Relaxed structures: Al3GaN4

One point defect at a time was put into Al3GaN4: N vacancy (next to 6 Al); Al-on-Ga antisite. The perfect cell has 32 atoms. Its lattice was held, and the atoms relaxed.

A neutral N vacancy (next to 6 Al) in Al3GaN4 (Pm-3m), 32-atom cell, spin-polarized, relaxed in PBEsol (VASP):
{"group": "Im-3m", "cell": {"a": 8.19}, "sites": [["Al", "12d", 0, 0.25, 0.5], ["Al", "12e", 0, 0, 0.2535], ["Ga", "8c", 0.25, 0.25, 0.25], ["N", "6b", 0, 0, 0.5], ["N", "24h", 0, 0.2495, 0.2495]]}

A neutral Al-on-Ga antisite in Al3GaN4 (Pm-3m), 32-atom cell, relaxed in PBEsol (VASP):
{"group": "Im-3m", "cell": {"a": 8.19}, "sites": [["Al", "2a", 0, 0, 0], ["Al", "24h", 0, 0.2493, 0.2493], ["Ga", "6b", 0, 0, 0.5], ["N", "8c", 0.25, 0.25, 0.25], ["N", "12d", 0, 0.25, 0.5], ["N", "12e", 0, 0, 0.2457]]}
